Relaxed point defects in MgSiN2 (Pna21)

Each is one defect in a periodic cell, named by the atoms that it adds and removes. Nearby atoms may have rearranged, and its site needn't be the most stable one. Unless it was free, the lattice is the bulk crystal's, which may come from another functional.

One interstitial Be atom (BeMg16N32Si16), relaxed in r2SCAN with the lattice free:
65
Lattice="-5.2197 -6.4541 -5.0347 -5.2561 6.4913 -5.0447 5.2434 6.4617 -5.07" pbc="T T T"
Mg -3.019 4.085 -12.682
Mg -5.727 5.689 -12.581
Si -3.037 7.285 -12.439
N -5.421 2.714 -10.88
N -2.863 7.122 -10.743
N -3.163 4.283 -10.517
N -5.812 5.49 -10.465
N -0.592 11.971 -10.501
N -0.523 5.461 -10.386
Mg -4.869 0.766 -10.32
Mg -7.338 2.362 -10.187
Mg -2.205 2.459 -10.104
Mg -2.135 8.947 -10.066
Si -4.839 4.087 -10.045
Si -2.24 5.667 -10.011
Be -6.393 0.828 -8.588
N -2.402 -0.607 -8.302
N 0.296 3.762 -8.315
N -4.944 3.891 -8.28
N -2.374 5.87 -8.3
N 0.248 10.386 -8.303
N -7.454 -0.508 -8.152
N 0.584 0.964 -7.95
N -2.078 2.23 -7.96
N 0.571 7.504 -7.982
N -2.041 8.708 -7.981
N -4.761 1.006 -7.853
N -7.237 2.199 -7.898
Mg -0.407 5.636 -7.716
Mg -3.029 -2.466 -7.585
Mg 2.211 3.999 -7.591
Mg -5.684 5.72 -7.554
Si -3.027 7.294 -7.554
Si -3.013 0.808 -7.504
Si -0.375 2.386 -7.505
Si 2.256 7.28 -7.537
Si -0.35 8.945 -7.549
Mg -5.55 -0.953 -7.357
Si -5.543 2.544 -7.408
Mg -3.012 4.105 -7.447
N -3.032 7.082 -5.865
N -5.506 -3.83 -5.792
N -2.865 0.608 -5.77
N -0.238 2.55 -5.783
N 2.357 7.073 -5.799
N -5.43 2.707 -5.709
N -0.512 5.326 -5.678
N 2.09 4.199 -5.47
N -3.16 -2.255 -5.446
N -3.123 4.36 -5.327
Si 0.385 4.004 -5.065
Mg -4.808 -5.652 -5.025
Si -4.835 -2.468 -4.96
Si -2.244 -0.819 -4.982
Mg -4.773 0.843 -5.022
Mg 0.437 0.782 -5.029
Mg -2.174 2.485 -5.04
Si 2.974 5.649 -5.015
Si -2.043 5.919 -4.999
Si -4.813 4.159 -4.949
N 0.256 3.83 -3.301
N -2.38 -0.621 -3.244
N 0.552 1.02 -2.981
N -2.063 2.232 -2.93
Si -0.377 2.414 -2.501
